Relaxed point defects in Be4SSe3 (P-43m)

Each is one defect in a periodic cell, named by the atoms that it adds and removes. Nearby atoms may have rearranged, and its site needn't be the most stable one. Unless it was free, the lattice is the bulk crystal's, which may come from another functional.

Be in place of one Se atom (Be33S8Se23, charge -4), loosely relaxed in r2SCAN:
64
Lattice="10.1776 0 0 0 10.1776 0 0 0 10.1776" pbc="T T T"
S 5.1 0.008 0.001
Se 7.629 7.638 0.004
Se 7.677 2.513 0.061
Be 6.362 1.229 1.23
Be 3.842 3.832 1.222
Be 6.308 6.316 1.237
Be 3.837 8.941 1.212
Be 8.935 9.023 1.219
Be 1.087 1.257 1.269
Be 0.781 5.922 1.731
Be 9.511 4.277 1.763
Se 2.563 0.024 2.516
Be 10.137 2.383 2.534
Se 5.086 2.528 2.545
Se 7.549 5.068 2.516
Se 5.084 7.632 2.543
Se 0.014 7.81 2.535
Se 7.615 0 2.578
Se 2.614 5.062 2.573
Be 0.622 4.267 3.288
Be 9.37 5.936 3.366
Be 9.095 1.242 3.825
Be 3.869 6.305 3.85
Be 3.824 1.235 3.868
Be 6.341 3.821 3.859
Be 6.342 8.92 3.873
Be 1.26 9.025 3.858
Se 2.514 2.513 5.053
Se 7.628 2.511 5.094
S 5.093 5.073 5.103
S 10.166 5.101 5.136
Se 2.55 7.635 5.084
Se 7.61 7.638 5.096
S 5.084 10.175 5.093
S 0.001 10.141 5.157
Be 1.266 1.237 6.303
Be 6.322 1.25 6.321
Be 3.815 3.789 6.286
Be 8.94 3.833 6.294
Be 1.223 6.315 6.309
Be 6.351 6.346 6.307
Be 3.86 8.948 6.326
Be 8.918 8.903 6.312
Se 2.555 0.002 7.639
Se 7.629 0.001 7.633
Se 0.005 2.543 7.633
Se 5.098 2.543 7.64
Se 2.549 5.083 7.621
Se 7.633 5.081 7.639
Se 0 7.619 7.629
Se 5.092 7.632 7.632
Be 3.863 1.256 8.947
Be 8.955 6.321 8.94
Be 6.326 8.952 8.936
Be 8.927 1.245 8.963
Be 1.248 3.846 8.962
Be 6.382 3.795 8.988
Be 3.831 6.356 8.952
Be 1.271 8.91 8.951
S 0.01 5.123 10.117
S 0.003 10.152 10.11
Se 2.553 2.522 10.171
S 5.088 5.082 10.161
Se 2.58 7.658 10.168

Be in place of one Se atom (Be33S8Se23, charge +3, atomic moments summing to 0.4 μB), relaxed in r2SCAN:
64
Lattice="10.1776 0 0 0 10.1776 0 0 0 10.1776" pbc="T T T"
S 5.095 0.012 0.013
Se 7.674 2.535 0.018
Se 2.534 2.573 0.026
S 5.095 5.1 0.034
Se 2.569 7.637 0.029
Se 7.638 7.636 0.006
S 10.136 0.055 0.057
Be 1.404 1.124 1.125
Be 8.831 4.071 1.072
Be 6.243 1.248 1.25
Be 3.867 8.959 1.25
Be 9.008 1.317 1.318
Be 3.869 3.847 1.26
Be 1.247 6.346 1.253
Be 6.348 6.335 1.252
Be 8.957 8.833 1.254
Se 7.674 0.016 2.537
Se 2.541 5.091 2.546
Se 2.534 0.024 2.575
Se 5.102 2.562 2.564
Se 7.676 5.082 2.571
Se 0.025 7.635 2.566
Se 5.098 7.646 2.553
Be 3.869 1.259 3.849
Be 6.336 3.859 3.86
Be 3.874 6.336 3.877
Be 8.966 6.349 3.859
Be 1.261 8.926 3.865
Be 6.221 8.852 3.983
Be 8.831 1.07 4.073
Be 1.483 4.131 4.133
S 5.095 0.033 5.102
Se 2.541 2.544 5.093
Se 7.676 2.57 5.084
S 0.002 5.121 5.123
S 5.11 5.094 5.096
Se 2.566 7.648 5.104
Se 7.65 7.642 5.101
S 0.035 10.173 5.111
Be 1.247 1.251 6.348
Be 6.348 1.25 6.337
Be 3.874 3.875 6.338
Be 6.332 6.336 6.337
Be 3.876 8.943 6.338
Be 8.947 8.939 6.346
Be 8.966 3.857 6.351
Be 1.276 6.353 6.355
Se 2.569 0.027 7.638
Se 7.638 0.005 7.638
Se 0.025 2.565 7.636
Se 5.099 2.551 7.647
Se 2.566 5.102 7.65
Se 7.649 5.099 7.644
Se 0.009 7.642 7.643
Se 5.102 7.643 7.646
Be 8.958 1.253 8.835
Be 1.411 8.802 8.803
Be 1.261 3.863 8.928
Be 6.221 3.981 8.854
Be 3.876 6.337 8.946
Be 8.947 6.345 8.941
Be 6.331 8.942 8.944
Be 3.867 1.248 8.96
S 0.035 5.11 10.175

Be in place of one Se atom (Be33S8Se23, charge +1, atomic moments summing to 0.5 μB), loosely relaxed in r2SCAN:
64
Lattice="10.1776 0 0 0 10.1776 0 0 0 10.1776" pbc="T T T"
S 5.107 5.099 0.026
Se 7.634 7.623 0
Se 2.55 7.653 0.022
S 5.075 10.169 0
S 10.114 0.075 0.106
Se 7.658 2.495 0.064
Be 1.231 1.449 1.247
Be 3.879 3.846 1.24
Be 9.165 3.825 1.17
Be 1.236 6.352 1.237
Be 6.262 1.19 1.262
Be 6.38 6.295 1.259
Be 8.904 8.893 1.269
Be 3.831 8.972 1.259
Be 9.313 1.686 1.627
Se 2.493 0.088 2.538
Se 7.75 5.018 2.521
Se 2.519 5.071 2.537
Se 5.072 7.605 2.543
Se 5.095 2.552 2.559
Se 0.006 7.641 2.556
Se 7.549 10.101 2.563
Be 3.855 1.238 3.845
Be 8.935 1.16 3.8
Be 6.386 3.839 3.837
Be 8.949 6.326 3.842
Be 1.244 8.97 3.844
Be 3.857 6.316 3.865
Be 6.252 8.872 3.91
Be 1.418 4.062 4.077
S 5.07 0.005 5.105
S 10.174 0.007 5.074
Se 2.531 2.538 5.098
Se 7.688 2.524 5.052
S -0.001 5.108 5.123
S 5.114 5.076 5.076
Se 7.631 7.614 5.098
Se 2.55 7.65 5.084
Be 1.209 1.231 6.334
Be 6.359 1.238 6.304
Be 8.946 3.821 6.337
Be 3.89 3.86 6.331
Be 6.332 6.309 6.335
Be 3.845 8.943 6.342
Be 8.941 8.946 6.311
Be 1.26 6.371 6.352
Se 5.124 2.539 7.642
Se 2.575 5.111 7.618
Se 5.091 7.632 7.636
Se 7.633 10.173 7.632
Se 2.531 0.02 7.652
Se 0.005 2.546 7.655
Se 7.646 5.073 7.65
Se 0.001 7.669 7.65
Be 3.865 1.242 8.943
Be 8.93 1.227 8.916
Be 1.277 3.874 8.915
Be 6.304 3.895 8.942
Be 3.866 6.339 8.949
Be 8.949 6.336 8.934
Be 1.278 8.929 8.941
Be 6.327 8.931 8.94
S 0.057 5.121 10.14
Se 2.574 2.589 10.161

Be in place of one Se atom (Be33S8Se23, charge -3, atomic moments summing to 0.5 μB), loosely relaxed in r2SCAN:
64
Lattice="10.1776 0 0 0 10.1776 0 0 0 10.1776" pbc="T T T"
Se 2.51 2.502 0.038
Se 7.681 2.519 0.063
Be 6.349 1.24 1.212
Be 3.836 3.826 1.225
Be 6.297 6.317 1.223
Be 3.843 8.925 1.201
Be 8.913 8.993 1.199
Be 1.078 1.141 1.344
Be 0.804 5.991 1.709
Be 9.481 4.393 1.798
Se 5.087 2.532 2.545
Be 10.148 2.463 2.526
Se 7.537 5.094 2.53
Se 5.086 7.635 2.541
Se 0.012 7.837 2.537
Se 2.58 10.173 2.539
Se 7.6 10.163 2.546
Se 2.621 5.09 2.562
Be 0.652 4.385 3.285
Be 9.341 6.012 3.4
Be 9.102 1.127 3.748
Be 3.835 1.24 3.874
Be 6.34 3.819 3.859
Be 3.88 6.309 3.859
Be 6.342 8.912 3.88
Be 1.285 8.993 3.877
Se 2.508 2.516 5.039
Se 7.67 2.497 5.05
S 5.092 5.061 5.106
S 10.167 5.111 5.133
Se 2.559 7.621 5.1
Se 7.618 7.636 5.095
S 0.024 10.143 5.139
S 5.094 10.176 5.092
Be 1.275 1.249 6.31
Be 6.342 1.239 6.316
Be 3.804 3.792 6.29
Be 8.945 3.828 6.292
Be 1.234 6.308 6.326
Be 6.352 6.337 6.306
Be 3.869 8.947 6.331
Be 8.918 8.903 6.309
Se 0 2.542 7.636
Se 5.094 2.537 7.636
Se 2.546 5.073 7.64
Se 7.635 5.066 7.629
Se 0.002 7.622 7.631
Se 5.094 7.625 7.628
Se 2.55 10.174 7.633
Se 7.636 10.172 7.631
Be 3.844 1.244 8.949
Be 8.948 6.311 8.931
Be 1.275 8.907 8.948
Be 6.32 8.948 8.927
Be 8.918 1.247 8.96
Be 1.241 3.835 8.972
Be 6.381 3.795 8.983
Be 3.834 6.35 8.953
S 0.007 5.123 10.132
S 10.164 10.143 10.124
S 5.093 0.005 10.172
S 5.083 5.067 10.161
Se 7.622 7.625 10.165
Se 2.572 7.651 10.165

One interstitial Be atom (Be65S16Se48, charge +2), relaxed in r2SCAN:
129
Lattice="10.1776 10.1776 0 10.1776 0 -10.1776 0 10.1776 -10.1776" pbc="T T T"
Be 11.307 11.412 -19.125
Be 14.032 14.136 -19.125
Be 16.502 16.528 -19.112
Be 19.093 19.12 -19.112
Se 17.809 15.274 -17.811
Se 20.347 17.812 -17.811
Be 8.917 11.415 -16.505
Be 11.408 14.036 -16.497
Be 14.029 16.526 -16.505
Be 19.114 16.507 -16.492
Be 16.498 19.123 -16.505
Be 11.303 8.849 -16.392
Be 14.036 11.408 -16.395
Be 16.595 14.139 -16.393
S 10.173 5.093 -15.262
Se 7.629 7.637 -15.263
Se 12.726 7.634 -15.257
S 10.168 10.187 -15.255
Se 12.716 12.727 -15.255
Se 17.81 12.718 -15.257
S 10.178 15.266 -15.263
S 15.257 15.275 -15.255
Be 6.32 11.415 -14.052
Be 14.029 19.124 -14.051
Be 11.399 6.33 -14.029
Be 8.936 8.932 -14.027
Be 14.023 8.941 -14.004
Be 11.415 11.415 -14.007
Be 16.502 11.421 -14.004
Be 8.939 14.03 -14.028
Be 14.029 14.028 -14.007
Be 19.114 14.045 -14.029
Be 11.414 16.505 -14.028
Be 16.512 16.508 -14.027
Se 7.629 5.092 -12.717
Se 12.724 5.098 -12.721
Se 10.174 7.637 -12.717
Se 15.266 7.635 -12.716
Se 7.638 10.193 -12.725
Se 12.72 10.18 -12.712
Se 17.809 10.178 -12.717
Se 10.177 12.726 -12.717
Se 15.264 12.723 -12.712
Se 20.346 12.719 -12.721
Se 12.718 15.266 -12.717
Se 15.251 17.806 -12.725
Be 11.301 3.965 -11.509
Be 6.461 8.806 -11.549
Be 3.838 11.429 -11.533
Be 8.936 6.33 -11.426
Be 14.022 6.35 -11.414
Be 11.415 8.945 -11.411
Be 16.497 8.947 -11.408
Be 8.963 11.414 -11.41
Be 14.026 11.417 -11.404
Be 19.093 11.422 -11.414
Be 6.334 14.042 -11.424
Be 11.416 14.028 -11.408
Be 16.498 14.029 -11.411
Be 8.938 16.506 -11.412
Be 14.03 16.481 -11.41
Be 11.402 19.11 -11.424
Se 7.626 2.546 -10.174
S 5.086 5.086 -10.172
S 10.167 5.099 -10.167
S 15.271 5.102 -10.181
Se 7.639 7.628 -10.159
Se 12.72 7.64 -10.173
Se 17.808 7.635 -10.175
S 10.18 10.18 -10.172
S 15.264 10.18 -10.173
S 20.342 10.172 -10.181
Se 7.647 12.735 -10.185
Se 12.719 12.724 -10.173
S 10.175 15.269 -10.171
Se 12.709 17.798 -10.185
S 5.039 10.227 -10.128
Be 8.917 3.852 -8.942
Be 6.321 6.304 -8.941
Be 11.415 6.349 -8.942
Be 3.841 8.822 -8.928
Be 8.963 8.945 -8.941
Be 14.026 8.952 -8.939
Be 3.828 11.437 -8.914
Be 6.445 11.426 -8.928
Be 11.421 11.42 -8.936
Be 16.492 11.418 -8.939
Be 8.957 14.032 -8.934
Be 14.024 14.023 -8.936
Be 11.412 16.487 -8.934
Se 7.626 0.003 -7.629
Se 5.086 2.547 -7.628
Se 10.167 2.551 -7.625
Se 2.541 5.088 -7.627
Se 7.632 5.089 -7.626
Se 12.715 5.099 -7.625
Se 5.099 7.62 -7.617
Se 10.177 7.635 -7.626
Se 15.263 7.64 -7.629
Se 2.545 10.169 -7.632
Se 7.647 10.167 -7.617
Se 12.719 10.18 -7.628
Se 5.097 12.721 -7.632
Se 10.178 12.725 -7.627
Be 6.318 3.851 -6.327
Be 3.845 6.308 -6.323
Be 8.939 6.327 -6.325
Be 6.336 8.931 -6.313
Be 11.416 8.948 -6.327
Be 8.958 11.421 -6.323
Be 14.024 11.42 -6.333
Be 11.413 14.031 -6.326
S 5.085 0.004 -5.089
Se 2.541 2.548 -5.088
Se 7.631 2.549 -5.086
S 5.085 5.092 -5.083
Se 7.635 7.631 -5.081
Se 12.718 7.635 -5.086
S 5.096 10.17 -5.073
S 10.175 10.181 -5.083
Be 3.844 3.855 -3.87
Be 11.411 11.422 -3.87
Be 6.323 6.328 -3.849
Be 8.938 8.943 -3.849
Se 5.098 2.558 -2.555
Se 12.708 10.169 -2.555
Se 7.635 5.094 -2.543
Se 10.173 7.631 -2.543
Se 2.542 2.547 -0.01
